Relaxed point defects in Bi2GeO5 (Cmc21)

Each is one defect in a periodic cell, named by the atoms that it adds and removes. Nearby atoms may have rearranged, and its site needn't be the most stable one. Unless it was free, the lattice is the bulk crystal's, which may come from another functional.

In in place of one Ge atom (Bi16Ge7InO40, charge +1), loosely relaxed in HSE06:
64
Lattice="-7.8605 2.7597 5.4018 7.8605 -2.7597 5.4018 0 11.0388 0" pbc="T T T"
O 0.025 8.737 1.408
O -0.004 3.126 1.454
O 1.051 2.165 1.732
O -1.502 6.42 2.145
O -1.657 0.629 2.173
O 1.514 6.415 2.16
Ge 0.011 7.241 2.414
Bi -2.763 9.744 2.646
Bi 2.867 9.688 2.571
Bi -2.504 4.318 2.714
Bi 2.664 4.293 2.652
In 0.048 0.966 3.128
O 3.895 0.13 3.813
O -3.88 2.835 3.85
O 3.957 2.86 3.914
O -3.87 5.528 3.881
O 3.957 5.594 3.87
O -4.053 8.287 3.896
O 4.001 8.381 3.856
O -4.008 11.041 3.885
O 0.015 7.8 4.127
O 1.002 10.506 4.289
O -0.161 2.152 4.755
O -6.334 7.275 4.836
O 6.336 7.292 4.82
O 6.36 1.784 4.883
O 1.521 4.516 4.88
O -1.467 4.676 4.884
O -1.703 10.02 4.903
O -6.339 12.949 4.877
Ge -0.108 9.332 5.033
Bi -5.088 4.057 5.213
Ge -0.012 3.816 5.343
Bi -2.637 1.174 5.376
Bi 5.237 3.973 5.37
Bi 2.592 6.617 5.367
Bi -2.63 6.771 5.406
Bi -5.241 9.443 5.354
Bi 5.297 -1.659 5.515
Bi 2.787 1.268 5.456
O 3.853 5.318 6.539
O 3.91 -0.188 6.562
O 4.066 2.608 6.595
O -3.902 2.734 6.57
O -3.899 5.476 6.588
O 3.879 8.097 6.551
O -3.936 8.232 6.592
O -3.946 10.974 6.62
O 0.297 8.832 6.701
O -0.002 3.467 7.122
O -1.493 0.986 7.447
O 1.548 1.017 7.531
O 1.494 6.359 7.462
O -1.501 6.649 7.466
Ge 0.071 7.329 7.735
Ge 0.009 1.787 7.824
Bi 2.615 4.241 8.087
Bi -2.675 4.28 8.095
Bi -2.651 9.76 8.093
Bi 2.671 9.808 8.125
O 0.142 7.87 9.441
O 0.006 2.172 9.589
Ge 0.007 3.713 10.504
Ge 0.036 9.321 10.51

In in place of one Ge atom (Bi16Ge7InO40, charge -1), loosely relaxed in HSE06:
64
Lattice="-7.8605 2.7597 5.4018 7.8605 -2.7597 5.4018 0 11.0388 0" pbc="T T T"
O 0.001 3.405 1.429
O 0.034 8.758 1.452
O -1.773 0.844 2.132
O 1.771 0.852 2.11
O -1.506 6.439 2.108
O 1.514 6.419 2.146
Ge 0.005 7.235 2.428
In -0.001 1.653 2.538
Bi -2.693 9.856 2.619
Bi 2.693 9.867 2.641
Bi -2.638 4.313 2.673
Bi 2.629 4.31 2.651
O 3.951 0.082 3.875
O -3.918 2.832 3.862
O 3.936 2.856 3.87
O -3.884 5.619 3.854
O 3.901 5.592 3.85
O 3.964 8.326 3.881
O -3.978 8.354 3.879
O -3.964 11.092 3.873
O -0.005 7.773 4.144
O -0.03 2.195 4.522
O 6.357 1.9 4.742
O -6.372 7.4 4.735
O -1.506 10.104 4.78
O 1.481 10.156 4.757
O -6.352 12.886 4.844
O -1.499 4.634 4.88
O 1.499 4.581 4.863
O 6.35 7.342 4.871
Ge 0.004 9.304 5.099
Bi -2.614 1.186 5.341
Ge -0.011 3.801 5.269
Bi 2.622 6.702 5.337
Bi -5.191 9.492 5.349
Bi 5.19 -1.578 5.412
Bi 2.665 1.217 5.356
Bi -5.181 3.947 5.413
Bi 5.192 3.972 5.353
Bi -2.658 6.73 5.356
O -3.861 2.647 6.54
O 3.878 5.419 6.541
O 3.901 -0.085 6.574
O 3.986 2.644 6.553
O -3.923 5.46 6.564
O -3.969 8.186 6.575
O 3.844 8.178 6.555
O -3.867 10.916 6.551
O 0.042 8.772 6.817
O -0.018 3.392 7.037
O -1.472 0.928 7.495
O 1.522 0.988 7.532
O 1.49 6.417 7.509
O -1.526 6.479 7.524
Ge 0 7.259 7.812
Ge 0.004 1.779 7.865
Bi -2.648 4.329 8.074
Bi 2.632 4.312 8.074
Bi -2.666 9.826 8.074
Bi 2.668 9.85 8.082
O 0.012 7.804 9.528
O -0.032 2.26 9.603
Ge -0.011 3.828 10.526
Ge 0.008 9.299 10.538

In in place of one Ge atom (Bi16Ge7InO40, atomic moments summing to 0.9 μB), loosely relaxed in HSE06:
64
Lattice="-7.8605 2.7597 5.4018 7.8605 -2.7597 5.4018 0 11.0388 0" pbc="T T T"
O 0.051 3.334 1.433
O 0.1 8.769 1.441
O 1.742 0.705 2.096
O -1.772 0.817 2.132
O 1.493 6.395 2.123
O -1.519 6.45 2.093
Ge 0.001 7.239 2.406
In 0.004 1.601 2.563
Bi -2.712 9.824 2.624
Bi -2.613 4.32 2.677
Bi 2.628 4.33 2.653
Bi 2.813 9.915 2.668
O 3.911 8.392 3.848
O 4 0.122 3.886
O -3.914 2.827 3.873
O 3.946 2.876 3.885
O -3.896 5.582 3.867
O 3.889 5.632 3.853
O -3.999 8.332 3.881
O -3.968 11.075 3.879
O -0.04 7.745 4.128
O -0.034 2.181 4.525
O 1.494 10.114 4.628
O 6.374 1.905 4.776
O -6.367 7.389 4.754
O -1.498 10.108 4.778
O -6.366 12.926 4.799
O -1.499 4.637 4.875
O 1.501 4.564 4.872
O 6.324 7.322 4.86
Ge 0.011 9.286 5.054
Bi -2.605 1.166 5.349
Ge -0.018 3.793 5.27
Bi -2.674 6.744 5.35
Bi -5.245 9.472 5.336
Bi 2.703 1.242 5.39
Bi -5.16 3.961 5.365
Bi 5.201 4.002 5.363
Bi 2.565 6.67 5.372
Bi 5.217 -1.579 5.465
O -3.84 2.667 6.547
O 3.846 8.153 6.542
O 3.916 -0.092 6.588
O 3.997 2.647 6.561
O 3.846 5.397 6.551
O -3.93 5.475 6.576
O -3.965 8.227 6.577
O -3.959 10.989 6.593
O 0.089 8.778 6.779
O -0.027 3.388 7.036
O -1.478 0.917 7.476
O 1.524 0.992 7.522
O 1.465 6.387 7.498
O -1.546 6.538 7.531
Ge 0.003 7.283 7.801
Ge -0.005 1.769 7.857
Bi 2.611 4.281 8.087
Bi -2.595 4.388 8.087
Bi -2.709 9.828 8.06
Bi 2.654 9.842 8.088
O 0.045 7.826 9.512
O -0.033 2.251 9.594
Ge -0.004 3.804 10.539
Ge 0.009 9.322 10.526
